Relaxed point defects in MgCdTe2 (P-3m1)

Each is one defect in a periodic cell, named by the atoms that it adds and removes. Nearby atoms may have rearranged, and its site needn't be the most stable one. Unless it was free, the lattice is the bulk crystal's, which may come from another functional.

One interstitial Mg atom (Cd12Mg13Te24, charge +2), loosely relaxed in r2SCAN+rVV10:
49
Lattice="8.4973 0 -6.9155 -4.2486 7.3589 -6.9155 4.2486 7.3589 6.9155" pbc="T T T"
Cd 3.915 7.218 -10.243
Te 6.356 8.579 -8.729
Te 4.194 4.84 -8.63
Te 2.057 8.628 -8.601
Mg 6.27 3.681 -6.986
Mg 0.064 7.271 -6.97
Mg 4.239 7.363 -6.947
Mg 6.374 11.067 -6.948
Te 8.435 2.526 -5.272
Te -2.094 6.033 -5.277
Te 2.178 6.1 -5.305
Te 6.398 6.15 -5.328
Te 4.266 9.815 -5.331
Te 8.498 9.823 -5.332
Te 0.103 9.862 -5.286
Te 6.364 13.502 -5.291
Te 4.259 2.455 -5.24
Mg -2.112 8.588 -4.57
Cd 2.132 3.619 -3.461
Cd 6.315 3.741 -3.459
Cd 4.315 7.366 -3.531
Cd 8.466 7.417 -3.525
Cd 2.181 11.047 -3.462
Cd 6.339 10.989 -3.53
Cd 10.581 10.954 -3.463
Cd 10.626 4.063 -3.358
Cd 0.302 7.096 -3.365
Te -0.034 4.826 -1.679
Te 4.232 4.94 -1.733
Te 8.449 4.969 -1.703
Te 2.166 8.564 -1.722
Te 6.362 8.58 -1.718
Te 10.577 8.564 -1.724
Te 4.263 12.232 -1.738
Te 0.042 12.268 -1.686
Te 2.11 1.215 -1.612
Mg 6.412 3.761 -0.072
Mg 12.665 7.344 -0.055
Mg 2.168 10.946 -0.08
Mg 2.157 3.771 -0.049
Mg 0.019 7.342 -0.038
Mg 4.31 7.369 -0.023
Mg 8.471 7.407 -0.013
Mg 6.345 10.986 -0.022
Te 2.163 6.19 1.62
Te 6.389 6.142 1.675
Te 4.262 9.817 1.68
Cd 4.294 7.391 3.454
Cd 8.452 7.372 3.451

One interstitial Cd atom (Cd13Mg12Te24, charge +2), loosely relaxed in r2SCAN+rVV10:
49
Lattice="8.4973 0 -6.9155 -4.2486 7.3589 -6.9155 4.2486 7.3589 6.9155" pbc="T T T"
Cd 3.835 7.173 -10.255
Te 4.188 4.869 -8.607
Te 2.063 8.638 -8.589
Te 6.35 8.578 -8.301
Mg 6.25 3.704 -6.969
Mg 0.025 7.289 -6.937
Mg 4.199 7.343 -6.891
Mg 6.375 11.098 -6.902
Te 4.259 2.448 -5.25
Te 8.487 2.526 -5.27
Te -2.115 6.074 -5.269
Te 2.176 6.075 -5.315
Te 0.073 9.835 -5.279
Te 6.335 13.511 -5.29
Te 6.416 6.099 -5.223
Te 4.219 9.82 -5.233
Te 8.528 9.86 -5.247
Cd -2.107 8.586 -4.081
Cd 6.343 3.719 -3.458
Cd 4.309 7.34 -3.504
Cd 8.49 7.435 -3.5
Cd 2.158 11.027 -3.457
Cd 6.319 11.009 -3.509
Cd 10.594 10.982 -3.459
Cd 2.156 3.595 -3.446
Cd 10.635 4.179 -3.39
Cd 0.381 7.037 -3.377
Te -0.046 4.822 -1.663
Te 4.235 4.915 -1.715
Te 8.481 4.953 -1.68
Te 2.137 8.551 -1.703
Te 6.362 8.582 -1.72
Te 10.598 8.576 -1.699
Te 4.236 12.241 -1.708
Te 0.041 12.262 -1.678
Te 2.116 1.213 -1.634
Mg 6.445 3.765 -0.055
Mg 2.16 10.918 -0.059
Mg 2.171 3.738 -0.02
Mg 0.032 7.325 0.01
Mg 4.33 7.37 -0.03
Mg 8.459 7.42 -0.021
Mg 12.694 7.37 -0.019
Mg 6.334 10.972 -0.026
Te 2.183 6.22 1.598
Te 6.381 6.14 1.664
Te 4.276 9.816 1.679
Cd 4.3 7.41 3.472
Cd 8.428 7.362 3.464

Te in place of one Mg atom (Cd12Mg11Te25, charge +2), relaxed in r2SCAN+rVV10:
48
Lattice="8.4973 0 -6.9155 -4.2486 7.3589 -6.9155 4.2486 7.3589 6.9155" pbc="T T T"
Cd 4.247 7.358 -10.235
Te 4.221 4.865 -8.605
Te 2.085 8.58 -8.591
Te 6.399 8.603 -8.595
Mg 6.345 3.677 -6.923
Te -4.242 7.356 -6.917
Mg 0.01 7.363 -6.909
Mg 4.253 7.351 -6.905
Mg 2.124 11.034 -6.918
Mg 6.385 11.014 -6.911
Te 6.353 6.118 -5.266
Te 2.125 6.174 -5.254
Te 4.304 9.812 -5.26
Te 4.248 2.442 -5.219
Te 8.483 2.48 -5.225
Te -2.093 6.171 -5.208
Te 0.038 9.849 -5.194
Te 8.55 9.794 -5.2
Te 6.39 13.455 -5.233
Cd 2.096 3.795 -3.504
Cd 8.416 7.271 -3.509
Cd 4.252 7.356 -3.459
Cd -2.123 11.034 -3.458
Cd 2.237 10.999 -3.491
Cd 4.25 14.713 -3.46
Cd 6.26 3.714 -3.429
Cd 0.081 7.436 -3.408
Cd 6.399 10.917 -3.409
Te 2.11 1.26 -1.684
Te -0.049 4.912 -1.715
Te 4.195 4.9 -1.658
Te 8.463 4.86 -1.724
Te 6.372 8.539 -1.665
Te 10.592 8.54 -1.709
Te 2.148 8.598 -1.651
Te 0.014 12.227 -1.693
Te 4.253 12.267 -1.696
Mg 2.117 3.696 -0.002
Mg 8.488 7.348 -0.01
Mg 0.002 7.356 -0.001
Mg 4.247 7.36 -0.012
Mg 2.151 11.034 0.008
Mg 6.373 11.035 0.001
Te 2.102 6.11 1.679
Te 6.415 6.128 1.671
Te 4.274 9.846 1.689
Cd 4.259 7.349 3.319
Cd 2.124 11.036 3.457

Te in place of one Mg atom (Cd12Mg11Te25, charge +1, atomic moments summing to 0.6 μB), loosely relaxed in r2SCAN+rVV10:
48
Lattice="8.4973 0 -6.9155 -4.2486 7.3589 -6.9155 4.2486 7.3589 6.9155" pbc="T T T"
Cd 4.275 7.334 -10.268
Te 4.217 4.871 -8.571
Te 2.083 8.573 -8.582
Te 6.379 8.594 -8.589
Mg 6.343 3.638 -6.938
Mg -0.004 7.348 -6.879
Te -4.246 7.356 -6.915
Mg 4.261 7.357 -6.909
Mg 2.125 11.035 -6.917
Mg 6.379 11.021 -6.932
Te 6.366 6.107 -5.252
Te 2.139 6.176 -5.257
Te 8.502 9.84 -5.296
Te 4.243 2.439 -5.21
Te 8.479 2.456 -5.212
Te 0.033 9.845 -5.187
Te 4.305 9.818 -5.246
Te 6.38 13.466 -5.246
Te -1.987 6.106 -5.046
Cd 2.061 3.795 -3.502
Cd 8.42 7.332 -3.54
Cd 4.251 7.355 -3.46
Cd -2.122 11.035 -3.458
Cd 2.227 11.012 -3.493
Cd 4.25 14.714 -3.46
Cd 6.27 3.7 -3.424
Cd 0.079 7.378 -3.377
Cd 6.436 10.916 -3.413
Te 10.488 8.605 -1.871
Te 2.118 1.245 -1.67
Te 4.193 4.895 -1.672
Te 8.468 4.865 -1.731
Te 6.361 8.535 -1.662
Te 2.135 8.602 -1.667
Te 0.021 12.254 -1.702
Te 4.256 12.273 -1.705
Te -0.004 4.869 -1.621
Mg 2.121 3.69 0.016
Mg 0.002 7.356 -0.001
Mg 4.239 7.354 -0.009
Mg 8.503 7.363 -0.039
Mg 6.374 11.034 -0.001
Mg 2.155 11.071 0.022
Te 2.121 6.118 1.672
Te 6.416 6.137 1.665
Te 4.281 9.84 1.654
Cd 4.226 7.375 3.351
Cd 2.124 11.035 3.456

Mg in place of one Te atom (Cd12Mg13Te23, charge +2), relaxed in r2SCAN+rVV10:
48
Lattice="8.4973 0 -6.9155 -4.2486 7.3589 -6.9155 4.2486 7.3589 6.9155" pbc="T T T"
Cd 4.228 7.183 -10.372
Cd 0.001 7.334 -10.307
Te 2.138 8.607 -8.681
Te 6.319 8.6 -8.729
Te 4.147 4.868 -8.634
Mg 6.171 3.779 -6.992
Mg 4.204 7.363 -6.957
Mg 6.382 11.016 -6.952
Mg 0.004 7.333 -6.919
Te 6.379 6.175 -5.324
Te 0.026 9.81 -5.28
Te 4.234 9.844 -5.328
Te 8.509 9.774 -5.25
Te 6.362 13.496 -5.291
Te 4.243 2.45 -5.174
Te -2.087 6.093 -5.177
Te 2.099 6.143 -5.233
Mg 8.462 2.45 -4.927
Cd 6.228 3.807 -3.458
Cd 4.248 7.44 -3.534
Cd 2.17 11.017 -3.487
Cd 6.32 11.004 -3.522
Cd 2.067 3.697 -3.439
Cd 0.015 7.317 -3.408
Cd 8.521 7.398 -3.438
Cd -1.925 11.119 -3.447
Te 8.501 4.882 -1.827
Te 4.256 4.992 -1.732
Te 2.12 8.566 -1.696
Te 6.363 8.591 -1.699
Te 0.057 12.203 -1.674
Te 4.233 12.228 -1.673
Te 2.073 1.242 -1.532
Te -0.001 4.81 -1.518
Te 10.655 8.617 -1.548
Mg 2.333 3.777 -0.084
Mg 0.014 14.521 -0.06
Mg 6.364 3.743 -0.04
Mg 0.035 7.356 -0.018
Mg 4.289 7.384 -0.007
Mg 8.474 7.382 -0.018
Mg 2.166 10.971 0.025
Mg 6.341 11.036 0.013
Te 2.169 6.136 1.704
Te 6.413 6.157 1.687
Te 4.273 9.775 1.719
Cd 4.288 7.359 3.489
Cd 2.137 10.976 3.478

Mg in place of one Te atom (Cd12Mg13Te23, charge +4), loosely relaxed in r2SCAN+rVV10:
48
Lattice="8.4973 0 -6.9155 -4.2486 7.3589 -6.9155 4.2486 7.3589 6.9155" pbc="T T T"
Cd 4.324 7.048 -10.401
Te 6.396 8.477 -8.824
Te 4.171 4.771 -8.7
Te 2.012 8.547 -8.74
Mg 4.243 9.837 -8.233
Mg 6.211 3.725 -7.071
Mg -0.054 7.306 -6.962
Mg 4.326 7.029 -6.933
Mg 6.615 11.321 -6.827
Te 4.278 9.852 -5.468
Te 2.137 6.098 -5.366
Te 8.546 9.827 -5.395
Te -2.084 6.079 -5.286
Te 6.472 6.074 -5.325
Te -0.129 9.772 -5.258
Te 6.419 13.66 -5.274
Te 4.263 2.454 -5.244
Cd 0.13 7.17 -3.557
Cd 4.276 7.403 -3.633
Cd 8.57 7.564 -3.596
Cd 2.153 11.014 -3.595
Cd 6.325 11.024 -3.573
Cd 2.056 3.673 -3.519
Cd 6.135 3.825 -3.451
Te 8.52 5.024 -1.923
Te 2.124 8.578 -1.864
Te 4.159 4.996 -1.778
Te 6.362 8.579 -1.846
Te 0.095 12.248 -1.764
Te 4.232 12.243 -1.835
Te 2.063 1.255 -1.616
Te -0.019 4.809 -1.609
Te 10.666 8.607 -1.647
Mg 0.023 14.551 -0.167
Mg 2.251 3.77 -0.139
Mg 0.093 7.333 -0.076
Mg 4.234 7.427 -0.116
Mg 8.479 7.476 -0.06
Mg 2.215 10.991 -0.104
Mg 6.327 10.978 -0.082
Mg 5.987 3.752 0.045
Te 6.375 6.162 1.536
Te 2.159 6.167 1.621
Te 4.281 9.79 1.613
Cd 8.304 7.321 3.377
Cd 4.286 7.385 3.385
Cd 2.181 10.973 3.385
Cd 2.321 3.862 3.456

Mg in place of one Te atom (Cd12Mg13Te23, charge +3, atomic moments summing to 0.3 μB), loosely relaxed in r2SCAN+rVV10:
48
Lattice="8.4973 0 -6.9155 -4.2486 7.3589 -6.9155 4.2486 7.3589 6.9155" pbc="T T T"
Cd 4.194 6.886 -10.53
Mg 4.177 9.762 -10.063
Te 2.081 8.579 -8.665
Te 6.343 8.587 -8.746
Te 4.143 4.826 -8.617
Mg 6.225 3.76 -7.02
Mg 4.152 7.327 -6.99
Mg 6.434 10.996 -6.97
Mg -0.021 7.271 -6.948
Te 6.397 6.248 -5.415
Te 4.241 9.843 -5.387
Te 6.323 13.488 -5.367
Te 0.054 9.772 -5.332
Te 8.541 9.797 -5.269
Te 4.256 2.463 -5.205
Te -2.065 6.086 -5.224
Te 2.107 6.108 -5.236
Cd 6.029 4.086 -3.616
Cd 4.21 7.459 -3.572
Cd 6.322 10.965 -3.562
Cd 0.044 7.315 -3.483
Cd 8.521 7.422 -3.506
Cd 2.196 11.045 -3.542
Cd -1.673 11.169 -3.54
Cd 4.241 14.686 -3.48
Cd 2.045 3.684 -3.438
Te 8.483 4.88 -1.868
Te 6.348 8.567 -1.756
Te 4.209 5.004 -1.695
Te 2.112 8.592 -1.743
Te 0.1 12.236 -1.656
Te 4.254 12.234 -1.735
Te 2.071 1.241 -1.557
Te 10.658 8.608 -1.574
Te -0.011 4.821 -1.55
Mg 2.269 3.729 -0.089
Mg 6.348 3.766 -0.073
Mg 0.001 14.585 -0.078
Mg 0.13 7.357 -0.038
Mg 4.266 7.407 -0.033
Mg 8.443 7.458 -0.04
Mg 2.198 10.976 -0.018
Mg 6.315 11.005 -0.016
Te 2.166 6.134 1.696
Te 6.404 6.177 1.653
Te 4.275 9.785 1.681
Cd 4.3 7.386 3.477
Cd 2.159 10.96 3.466

Cd in place of one Te atom (Cd13Mg12Te23, charge +2), relaxed in r2SCAN+rVV10:
48
Lattice="8.4973 0 -6.9155 -4.2486 7.3589 -6.9155 4.2486 7.3589 6.9155" pbc="T T T"
Cd 4.237 7.198 -10.338
Cd 0.007 7.329 -10.313
Te 2.151 8.602 -8.679
Te 6.323 8.601 -8.718
Te 4.154 4.863 -8.621
Mg 6.192 3.769 -7.002
Mg -0.002 7.343 -6.92
Mg 4.22 7.361 -6.937
Mg 6.378 11.024 -6.941
Te 6.389 6.15 -5.306
Te 0.008 9.814 -5.277
Te 4.242 9.842 -5.303
Te 6.377 13.514 -5.282
Te 4.272 2.446 -5.171
Te -2.104 6.121 -5.175
Te 2.103 6.149 -5.236
Te 8.507 9.777 -5.25
Cd 8.443 2.429 -5.095
Cd 4.25 7.418 -3.516
Cd 2.161 11.025 -3.48
Cd 6.332 11.009 -3.505
Cd 2.082 3.697 -3.444
Cd 6.244 3.78 -3.428
Cd 0.024 7.343 -3.422
Cd 8.505 7.396 -3.444
Cd -1.968 11.105 -3.436
Te 8.495 4.879 -1.815
Te 4.252 4.981 -1.722
Te 2.124 8.566 -1.69
Te 6.36 8.589 -1.692
Te 0.052 12.208 -1.675
Te 4.23 12.235 -1.664
Te 10.66 8.615 -1.565
Te 2.072 1.243 -1.545
Te -0.005 4.823 -1.539
Mg 2.305 3.773 -0.085
Mg 0.013 14.527 -0.079
Mg 6.37 3.731 -0.024
Mg 0.034 7.352 -0.017
Mg 4.28 7.376 -0.002
Mg 8.485 7.384 -0.02
Mg 2.155 10.986 0.024
Mg 6.349 11.034 0.019
Te 2.151 6.125 1.71
Te 6.418 6.159 1.686
Te 4.273 9.785 1.718
Cd 4.283 7.356 3.478
Cd 2.132 10.991 3.47

Cd in place of one Te atom (Cd13Mg12Te23, charge -2), relaxed in r2SCAN+rVV10:
48
Lattice="8.4973 0 -6.9155 -4.2486 7.3589 -6.9155 4.2486 7.3589 6.9155" pbc="T T T"
Cd 0.005 7.348 -10.355
Cd 6.383 3.717 -10.332
Cd 4.19 7.49 -10.316
Te 4.162 4.898 -8.57
Te 2.001 8.508 -8.545
Te 6.359 8.542 -8.508
Mg 6.382 11.061 -6.995
Mg 6.22 3.614 -6.868
Mg 2.099 3.709 -6.907
Mg 0.001 7.315 -6.863
Mg 4.254 7.391 -6.883
Te 0.283 9.817 -5.325
Te 6.447 13.579 -5.29
Te 4.137 2.439 -5.224
Te -2.125 6.245 -5.213
Te 2.203 6.173 -5.216
Te 6.419 6.177 -5.238
Te 4.363 9.889 -5.238
Te 8.591 9.895 -5.245
Cd 8.405 2.649 -5.148
Cd -2.096 10.789 -3.716
Cd 6.248 3.629 -3.503
Cd 8.539 7.328 -3.491
Cd 2.179 11.024 -3.482
Cd 6.436 11.056 -3.507
Cd 2.069 3.71 -3.395
Cd 0.02 7.297 -3.392
Cd 4.268 7.386 -3.448
Te 8.47 4.812 -1.756
Te -0.09 12.178 -1.815
Te 4.222 4.907 -1.682
Te 10.532 8.544 -1.664
Te 2.082 8.599 -1.684
Te 6.338 8.576 -1.692
Te 4.191 12.245 -1.672
Te 2.021 1.242 -1.531
Te -0.014 4.8 -1.509
Mg -0.059 14.518 -0.17
Mg 6.451 3.735 -0.064
Mg 8.458 7.32 -0.026
Mg 0.045 7.383 0.029
Mg 4.263 7.462 -0.02
Mg 2.072 11.113 -0.032
Mg 2.316 3.722 0.159
Te 2.256 6.27 1.623
Te 6.414 6.194 1.693
Te 4.277 9.943 1.666
Cd 4.259 7.452 3.431

Cd in place of one Te atom (Cd13Mg12Te23, charge -4), relaxed in r2SCAN+rVV10:
48
Lattice="8.4973 0 -6.9155 -4.2486 7.3589 -6.9155 4.2486 7.3589 6.9155" pbc="T T T"
Cd 4.282 7.548 -10.628
Cd 6.381 3.636 -10.249
Te 4.163 4.904 -8.62
Te 2.059 8.531 -8.629
Te 6.365 8.599 -8.616
Mg 4.241 7.413 -7.027
Mg 6.346 11.062 -7.011
Mg 0.069 7.336 -6.889
Mg 8.492 14.576 -6.776
Mg 6.17 3.715 -6.748
Cd 8.465 2.464 -5.362
Te 4.083 2.444 -5.252
Te 2.231 6.18 -5.264
Te 6.372 6.319 -5.325
Te 0.25 9.814 -5.295
Te 4.327 9.855 -5.31
Te 6.302 13.425 -5.259
Te -1.937 6.019 -5.235
Te 8.583 9.898 -5.246
Cd 6.57 3.625 -3.702
Cd 10.432 3.559 -3.728
Cd 4.283 7.378 -3.503
Cd 8.535 7.374 -3.467
Cd 2.148 11.03 -3.486
Cd 6.357 11.045 -3.501
Cd 4.183 0.046 -3.416
Cd 2.078 3.722 -3.358
Cd 0.024 7.27 -3.407
Te 4.24 4.882 -1.703
Te 2.092 8.567 -1.684
Te 6.288 8.573 -1.688
Te -0.079 12.221 -1.721
Te 4.192 12.212 -1.682
Te 8.428 4.94 -1.649
Te 10.517 8.547 -1.558
Te 2.061 1.235 -1.478
Te -0.007 4.776 -1.412
Mg 6.409 3.654 -0.112
Mg 8.415 7.317 0.042
Mg 0.02 7.444 0.029
Mg 4.274 7.417 -0.007
Mg 2.122 11.036 -0.018
Mg 6.34 11.046 0.002
Mg 2.343 3.813 0.22
Te 6.352 6.18 1.73
Te 2.272 6.363 1.668
Te 4.314 9.886 1.736
Cd 4.247 7.439 3.58

Cd in place of one Te atom (Cd13Mg12Te23, charge -1, atomic moments summing to 0.5 μB), relaxed in r2SCAN+rVV10:
48
Lattice="8.4973 0 -6.9155 -4.2486 7.3589 -6.9155 4.2486 7.3589 6.9155" pbc="T T T"
Cd 0.033 7.348 -10.336
Cd 4.223 7.458 -10.308
Te 4.172 4.902 -8.603
Te 6.363 8.547 -8.501
Te 2.015 8.556 -8.521
Mg 6.271 3.674 -7
Mg 6.386 11.06 -6.95
Mg 2.131 3.692 -6.911
Mg 0.002 7.328 -6.874
Mg 4.247 7.385 -6.897
Te 0.117 9.825 -5.277
Te 8.567 9.876 -5.257
Te 6.447 13.576 -5.281
Te 4.293 2.464 -5.236
Te 6.447 6.11 -5.244
Te -2.12 6.218 -5.238
Te 2.199 6.165 -5.228
Te 4.314 9.882 -5.232
Cd 8.38 2.531 -5.139
Cd -2.144 10.898 -3.575
Cd -2.125 3.707 -3.463
Cd 2.119 3.69 -3.457
Cd 8.527 7.339 -3.488
Cd 4.265 7.411 -3.468
Cd 2.155 11.032 -3.474
Cd 6.404 11.043 -3.493
Cd 6.237 3.726 -3.391
Cd 0.013 7.303 -3.413
Te -0.071 12.209 -1.778
Te 8.454 4.836 -1.705
Te 4.203 4.936 -1.66
Te 10.545 8.546 -1.703
Te 2.087 8.592 -1.684
Te 6.356 8.566 -1.69
Te 4.213 12.246 -1.661
Te 2.043 1.252 -1.568
Te 0.008 4.84 -1.597
Mg -0.046 14.561 -0.147
Mg 2.252 3.725 0.044
Mg 6.385 3.73 -0.008
Mg 8.491 7.335 -0.018
Mg 0.05 7.365 0.022
Mg 4.259 7.437 -0.016
Mg 2.098 11.084 -0.026
Te 2.215 6.193 1.63
Te 6.42 6.199 1.703
Te 4.297 9.88 1.668
Cd 4.259 7.413 3.437

One Te vacancy (Cd24Mg24Te47, charge +2), relaxed in r2SCAN+rVV10:
95
Lattice="0 0 13.831 12.746 7.3589 0 0 14.7178 0" pbc="T T T"
Te 4.197 2.471 1.68
Te 2.115 6.08 1.688
Te 6.38 6.139 1.687
Te 10.666 6.167 1.677
Te 4.252 9.823 1.665
Te 8.55 9.836 1.686
Te 10.633 13.436 1.685
Te 2.081 13.533 1.691
Te 6.359 13.499 1.685
Te 8.504 17.167 1.669
Te 12.744 17.162 1.684
Cd 8.483 7.348 3.473
Cd 0.001 7.38 3.474
Cd 4.264 7.38 3.454
Cd 2.136 11.021 3.455
Cd 6.353 11.046 3.458
Cd 4.266 14.711 3.477
Cd 8.49 14.733 3.453
Cd 6.392 18.399 3.451
Cd 10.618 18.381 3.455
Cd 2.325 3.793 3.572
Cd 10.435 11.149 3.572
Cd 12.743 21.856 3.573
Te 2.081 1.258 5.126
Te 0.005 4.853 5.123
Te 10.672 8.612 5.124
Te 2.145 8.569 5.225
Te 6.387 8.608 5.23
Te 4.228 12.265 5.237
Te 10.613 15.923 5.233
Te 6.367 15.971 5.223
Te 8.524 19.622 5.224
Te 4.319 4.945 5.307
Te 0.002 12.192 5.307
Te 8.437 12.304 5.303
Mg 0.002 0.008 6.931
Mg 2.122 3.676 6.929
Mg 0.001 7.348 6.903
Mg 4.259 7.375 6.933
Mg 8.512 7.364 6.904
Mg 2.137 11.026 6.934
Mg 6.359 11.038 6.933
Mg 10.632 11.04 6.93
Mg 4.24 14.73 6.904
Mg 8.494 14.734 6.931
Mg 6.389 18.397 6.932
Mg 10.614 18.388 6.933
Te 0.001 2.454 8.589
Te 2.092 6.122 8.596
Te 6.398 6.146 8.593
Te 10.616 6.167 8.601
Te 0.003 9.788 8.59
Te 4.251 9.812 8.597
Te 8.523 9.792 8.597
Te 2.129 13.527 8.599
Te 6.353 13.507 8.59
Te 10.654 13.479 8.601
Te 4.223 17.152 8.6
Te 8.497 17.175 8.589
Cd 4.263 7.385 10.344
Cd 2.142 11.014 10.346
Cd 6.347 11.036 10.345
Cd 8.483 14.748 10.342
Cd 6.405 18.397 10.344
Cd 10.606 18.374 10.343
Cd 0.006 0.013 10.357
Cd 2.114 3.678 10.356
Cd 0.004 7.352 10.39
Cd 8.505 7.365 10.394
Cd 10.633 11.032 10.356
Cd 4.241 14.723 10.39
Te 4.319 4.948 12.064
Te 0.004 12.187 12.07
Te 8.431 12.306 12.069
Te 10.612 15.916 12.147
Te 2.14 8.557 12.159
Te 6.395 8.608 12.157
Te 4.219 12.27 12.151
Te 6.357 15.97 12.155
Te 8.526 19.626 12.154
Te 2.065 1.26 12.262
Te 0.002 4.838 12.262
Te 10.684 8.622 12.259
Mg 2.331 3.802 13.688
Mg 10.416 11.155 13.688
Mg 0.001 14.482 13.688
Mg 6.384 3.693 13.821
Mg 0 7.351 13.824
Mg 4.266 7.361 13.822
Mg 8.507 7.367 13.825
Mg 2.117 11.025 13.821
Mg 6.367 11.058 13.818
Mg 4.24 14.721 13.823
Mg 8.479 14.72 13.818
Mg 10.631 18.379 13.816

Te in place of one Cd atom (Cd23Mg24Te49, charge +2), relaxed in r2SCAN+rVV10:
96
Lattice="0 0 13.831 12.746 7.3589 0 0 14.7178 0" pbc="T T T"
Mg 6.348 11.049 0.002
Mg 12.741 14.696 0.003
Te 4.255 2.458 1.707
Te 2.124 6.126 1.689
Te 6.374 6.136 1.66
Te 10.624 6.139 1.673
Te 4.231 9.811 1.677
Te 8.488 9.819 1.682
Te 12.744 9.795 1.656
Te 2.105 13.496 1.663
Te 6.365 13.497 1.692
Te 10.612 13.482 1.68
Te 8.498 17.171 1.66
Te 12.741 17.165 1.69
Cd 8.452 7.362 3.447
Te -0.001 0.001 3.457
Cd 2.152 3.717 3.463
Cd 6.373 3.682 3.457
Cd 0 7.36 3.458
Cd 4.251 7.354 3.456
Cd 2.144 11.003 3.46
Cd 6.373 11.04 3.458
Cd 10.603 11.076 3.456
Cd 4.293 14.719 3.469
Cd 8.494 14.725 3.46
Cd 10.593 18.361 3.452
Te 2.121 1.223 5.242
Te 0.006 4.914 5.226
Te 8.491 4.904 5.209
Te 2.134 8.597 5.236
Te 6.381 8.583 5.224
Te 4.259 12.261 5.233
Te 8.516 12.268 5.239
Te 10.621 15.953 5.228
Te 4.248 4.907 5.255
Te 10.641 8.583 5.252
Te 0.001 12.284 5.259
Te 6.372 15.944 5.255
Mg 6.357 3.671 6.921
Mg 8.453 7.307 6.938
Mg 0.005 7.383 6.913
Mg 4.253 7.366 6.922
Mg 6.398 11.031 6.914
Mg 10.655 11.117 6.95
Mg 8.504 14.72 6.923
Mg 10.546 18.388 6.941
Mg 2.101 3.753 6.953
Mg 2.201 11.026 6.95
Mg 4.301 14.659 6.955
Mg 0.001 0 7.052
Te 0.002 9.847 8.532
Te 8.53 9.8 8.534
Te 4.212 2.432 8.551
Te 0.003 2.476 8.611
Te 6.364 6.117 8.604
Te 10.603 6.124 8.608
Te 2.112 6.155 8.628
Te 4.275 9.814 8.615
Te 2.144 13.484 8.613
Te 6.387 13.473 8.628
Te 10.636 13.518 8.616
Te 8.474 17.172 8.607
Cd 0 0.001 10.373
Cd 2.13 3.689 10.382
Cd 6.373 3.681 10.373
Cd 0 7.36 10.373
Cd 4.251 7.358 10.37
Cd 8.486 7.364 10.363
Cd 2.127 11.028 10.372
Cd 6.373 11.04 10.373
Cd 10.62 11.052 10.374
Cd 4.26 14.716 10.384
Cd 8.495 14.72 10.376
Cd 10.615 18.389 10.365
Te 2.143 1.237 12.14
Te 4.272 4.906 12.139
Te 2.11 8.562 12.129
Te 6.359 8.607 12.118
Te 10.602 8.595 12.134
Te 8.471 12.265 12.132
Te 10.634 15.924 12.118
Te 6.382 15.962 12.143
Te 12.744 19.603 12.136
Te 8.533 4.929 12.196
Te 12.745 12.232 12.214
Te 4.217 12.279 12.211
Mg 12.744 7.36 13.694
Mg 2.199 3.691 13.806
Mg 6.39 3.69 13.825
Mg 4.241 7.359 13.824
Mg 8.445 7.422 13.791
Mg 2.092 10.962 13.797
Mg 10.546 11.053 13.796
Mg 8.492 14.712 13.825
Mg 4.293 14.773 13.808
Mg 10.645 18.325 13.793

One Mg vacancy (Cd24Mg23Te48, charge -2), relaxed in r2SCAN+rVV10:
95
Lattice="0 0 13.831 12.746 7.3589 0 0 14.7178 0" pbc="T T T"
Mg 2.122 3.666 0.006
Mg 6.373 3.68 0.001
Mg 0 7.359 0.001
Mg 4.249 7.357 0.006
Mg 8.509 7.359 0.007
Mg 2.118 11.045 0.007
Mg 6.373 11.039 0.001
Te 0.001 2.527 1.71
Te 2.124 6.137 1.674
Te 6.365 6.13 1.677
Te 10.558 6.099 1.71
Te 4.256 9.805 1.675
Te 8.5 9.816 1.693
Te 2.187 13.454 1.707
Te 6.381 13.491 1.669
Te 10.617 13.502 1.671
Te 4.248 17.166 1.693
Te 8.491 17.167 1.671
Te 12.742 17.176 1.692
Cd 0.006 14.718 3.107
Cd 2.086 3.667 3.468
Cd 6.368 3.675 3.456
Cd 8.529 7.333 3.469
Cd 4.248 7.358 3.456
Cd 6.382 11.035 3.454
Cd 10.668 11.033 3.466
Cd 2.135 11.078 3.466
Cd 4.223 14.68 3.464
Cd 8.499 14.719 3.452
Cd 12.744 14.726 3.453
Cd 10.603 18.442 3.466
Te 4.236 4.904 5.229
Te 2.132 8.599 5.227
Te 6.383 8.573 5.223
Te 10.653 8.574 5.227
Te 0 12.297 5.223
Te 8.514 12.264 5.225
Te 2.098 15.925 5.222
Te 6.365 15.932 5.226
Te 10.62 15.959 5.219
Te 0.004 4.945 5.295
Te 8.463 4.891 5.295
Te 4.284 12.242 5.293
Mg 0.002 0.001 6.925
Mg 2.109 3.647 6.919
Mg 6.373 3.679 6.917
Mg 0 7.36 6.917
Mg 4.247 7.359 6.921
Mg 8.533 7.365 6.918
Mg 6.373 11.038 6.917
Mg 10.641 11.01 6.917
Mg 2.106 11.069 6.918
Mg 4.214 14.711 6.917
Mg 8.499 14.719 6.914
Mg 10.637 18.431 6.915
Te 8.462 9.836 8.54
Te 12.742 17.134 8.536
Te 4.283 17.186 8.538
Te 0 2.423 8.612
Te 2.126 6.119 8.615
Te 6.381 6.144 8.608
Te 10.649 6.152 8.615
Te 4.234 9.813 8.61
Te 2.094 13.504 8.61
Te 6.365 13.502 8.613
Te 10.615 13.479 8.607
Te 8.51 17.174 8.605
Cd 2.145 3.635 10.369
Cd 6.378 3.684 10.377
Cd 0.002 7.352 10.38
Cd 4.248 7.358 10.381
Cd 8.522 7.397 10.369
Cd 2.078 11.041 10.369
Cd 6.365 11.042 10.381
Cd 10.609 11.002 10.368
Cd 4.219 14.746 10.366
Cd 8.499 14.72 10.378
Cd 10.66 18.409 10.366
Cd 12.741 7.36 10.737
Te 0.004 4.902 12.143
Te 8.498 4.911 12.141
Te 10.558 8.623 12.125
Te 4.245 12.261 12.142
Te 2.187 15.978 12.125
Te 12.744 19.552 12.126
Te 4.256 4.912 12.163
Te 2.13 8.573 12.163
Te 6.366 8.586 12.165
Te 8.49 12.275 12.159
Te 6.384 15.946 12.158
Te 10.623 15.939 12.158
Mg 10.629 11.032 13.828
Mg 4.237 14.717 13.827
Mg 8.499 14.721 13.829
Mg 10.623 18.411 13.829
